Relaxed structures: Au3In with Ga on 1 of 6 In sites

The cell and atoms relaxed within their starting symmetry. The learned potential PET-MAD chose the sites of any additives.

The crystal (Au18GaIn5), relaxed in r2SCAN:
24
Lattice="7.0008 -0.0383 0.0632 3.1642 6.8865 0.0781 0.6688 1.5346 9.067" pbc="T T T"
Au 4.385 4.903 0.3
Au 1.968 3.091 0.601
Ga 6.218 2.863 0.972
Au 4.176 0.977 1.296
Au 1.364 0.551 1.774
In 9.258 5.647 2.153
Au 6.431 5.307 2.626
Au 4.191 3.494 2.784
Au 6.141 1.437 3.421
Au 8.373 3.254 3.463
In 3.216 1.071 4.036
Au 4.147 6.094 4.364
Au 8.302 5.854 4.903
In 6.094 3.891 5.124
Au 3.232 3.625 5.625
Au 0.965 1.739 5.808
Au 5.126 1.455 6.35
Au 6.029 6.469 6.613
In 3.162 6.168 7.137
Au 7.931 4.283 7.403
Au 5.083 3.955 7.881
In 2.898 2.099 8.107
Au 7.068 1.798 8.676
Au 7.919 6.797 8.927
